Relaxed structures: I41md NbP(103) on Im-3m W(110)

3 cells of NbP(103) on 11 of W(110), with [31-1] along [1-12]; the film is strained by +3.9% and −1.5% in the plane and −0.9% along its normal. The learned potential PET-MAD placed the film on the substrate, for up to three pairs of terminations. DFT then relaxed up to 6 Å on each side of the interface, with the rest of the substrate held and the rest of the film rigid, and the same atoms of each slab alone.

The strained slab of I41md NbP(103) alone (30 Nb and 30 P atoms), relaxed in r2SCAN+rVV10:
60
Lattice="0 7.7376 0 -10.0307 -2.5792 0 0 0 24" pbc="T T F"
P -9.204 0.89 6.603
P -5.86 1.75 6.603
P -2.517 2.609 6.603
P -8.41 5.352 7.132
P -5.066 6.212 7.132
P -1.723 7.072 7.132
Nb -7.914 2.898 7.318
Nb -4.571 3.757 7.318
Nb -1.227 4.617 7.318
Nb -7.163 -0.207 7.739
Nb -3.819 0.653 7.739
Nb -0.476 1.512 7.739
P -9.677 2.872 9.096
P -6.333 3.732 9.096
P -2.99 4.591 9.096
P -8.931 -0.243 9.604
P -5.587 0.617 9.604
P -2.243 1.476 9.604
Nb -8.412 5.048 9.664
Nb -5.069 5.908 9.663
Nb -1.725 6.767 9.664
Nb -7.669 1.915 10.257
Nb -4.326 2.775 10.257
Nb -0.982 3.635 10.257
P -6.826 5.865 11.514
P -3.482 6.725 11.514
P -0.139 7.585 11.514
Nb -8.901 -0.588 12.132
Nb -5.557 0.272 12.132
Nb -2.213 1.132 12.132
P -9.436 1.879 12.114
P -6.092 2.738 12.114
P -2.749 3.598 12.114
Nb -8.17 4.045 12.743
Nb -4.826 4.905 12.743
Nb -1.483 5.765 12.743
P -7.314 0.199 13.986
P -3.971 1.059 13.986
P -0.627 1.919 13.986
Nb -9.393 1.51 14.64
Nb -6.05 2.37 14.64
Nb -2.706 3.23 14.64
P -9.931 4.005 14.556
P -6.588 4.864 14.556
P -3.244 5.724 14.556
Nb -8.659 -1.574 15.3
Nb -5.315 -0.715 15.3
Nb -1.971 0.145 15.3
P -7.836 2.413 16.561
P -4.493 3.273 16.561
P -1.149 4.133 16.561
Nb -9.906 3.621 16.914
Nb -6.562 4.481 16.914
Nb -3.219 5.34 16.914
Nb -9.133 0.448 17.31
Nb -5.79 1.308 17.31
Nb -2.446 2.168 17.31
P -7.014 -0.908 17.357
P -3.67 -0.049 17.357
P -0.327 0.811 17.357
